Relaxed crystal structures

ZrCoGa5 (P4/mmm), relaxed in r2SCAN+rVV10:
{"group": "P4/mmm", "cell": {"a": 4.079, "c": 6.591}, "sites": [["Zr", "1a", 0, 0, 0], ["Co", "1b", 0, 0, 0.5], ["Ga", "1c", 0.5, 0.5, 0], ["Ga", "4i", 0, 0.5, 0.3059]]}

LiRhGa2 (Fm-3m), relaxed in r2SCAN+rVV10:
{"group": "Fm-3m", "cell": {"a": 5.987}, "sites": [["Li", "4a", 0, 0, 0], ["Rh", "4b", 0.5, 0.5, 0.5], ["Ga", "8c", 0.25, 0.25, 0.25]]}

ReGa3 (P42/mnm), relaxed in r2SCAN+rVV10:
{"group": "P4_2/mnm", "cell": {"a": 6.45, "c": 7.011}, "sites": [["Re", "4f", 0.1433, 0.1433, 0], ["Ga", "4c", 0, 0.5, 0], ["Ga", "8j", 0.3337, 0.3337, 0.2558]]}

Lu3Pd2Ga9 (Immm), relaxed in r2SCAN+rVV10:
{"group": "Immm", "cell": {"a": 4.194, "b": 9.331, "c": 12.255}, "sites": [["Lu", "2a", 0, 0, 0], ["Lu", "4i", 0, 0, 0.2998], ["Pd", "4h", 0, 0.1831, 0.5], ["Ga", "2d", 0.5, 0, 0.5], ["Ga", "8l", 0, 0.2825, 0.1387], ["Ga", "8l", 0, 0.368, 0.3451]]}

Y3Pt2Ga9 (Immm), relaxed in r2SCAN+rVV10:
{"group": "Immm", "cell": {"a": 4.168, "b": 9.935, "c": 12.21}, "sites": [["Y", "2a", 0, 0, 0], ["Y", "4i", 0, 0, 0.3227], ["Pt", "4h", 0, 0.2275, 0.5], ["Ga", "2d", 0.5, 0, 0.5], ["Ga", "8l", 0, 0.2794, 0.1296], ["Ga", "8l", 0, 0.3747, 0.3314]]}

TiCoGa5 (P4/mmm), relaxed in r2SCAN+rVV10:
{"group": "P4/mmm", "cell": {"a": 4.015, "c": 6.412}, "sites": [["Ti", "1a", 0, 0, 0], ["Co", "1b", 0, 0, 0.5], ["Ga", "1c", 0.5, 0.5, 0], ["Ga", "4i", 0, 0.5, 0.2973]]}

HfCoGa5 (P4/mmm), relaxed in r2SCAN+rVV10:
{"group": "P4/mmm", "cell": {"a": 4.08, "c": 6.512}, "sites": [["Hf", "1a", 0, 0, 0], ["Co", "1b", 0, 0, 0.5], ["Ga", "1c", 0.5, 0.5, 0], ["Ga", "4i", 0, 0.5, 0.3034]]}

YRuGa3 (Pm-3m), relaxed in r2SCAN+rVV10:
{"group": "Pm-3m", "cell": {"a": 6.365}, "sites": [["Y", "3c", 0, 0.5, 0.5], ["Ru", "3d", 0.5, 0, 0], ["Ga", "1b", 0.5, 0.5, 0.5], ["Ga", "8g", 0.2093, 0.2093, 0.2093]]}

YPdGa3 (Pm-3m), relaxed in r2SCAN+rVV10:
{"group": "Pm-3m", "cell": {"a": 6.432}, "sites": [["Y", "3c", 0, 0.5, 0.5], ["Pd", "3d", 0.5, 0, 0], ["Ga", "1b", 0.5, 0.5, 0.5], ["Ga", "8g", 0.21, 0.21, 0.21]]}

Lu2CoGa3 (P-3m1), relaxed in r2SCAN+rVV10:
{"group": "P-3m1", "cell": {"a": 8.592, "c": 6.662}, "sites": [["Lu", "2c", 0, 0, 0.2481], ["Lu", "6i", 0.4717, 0.5283, 0.2485], ["Co", "2d", "1/3", "2/3", 0.6004], ["Co", "2d", "1/3", "2/3", 0.9577], ["Ga", "6i", 0.1703, 0.8297, 0.546], ["Ga", "6i", 0.1717, 0.8283, 0.9511]]}

PtGa2 (Fm-3m), relaxed in r2SCAN+rVV10:
{"group": "Fm-3m", "cell": {"a": 5.913}, "sites": [["Pt", "4a", 0, 0, 0], ["Ga", "8c", 0.25, 0.25, 0.25]]}
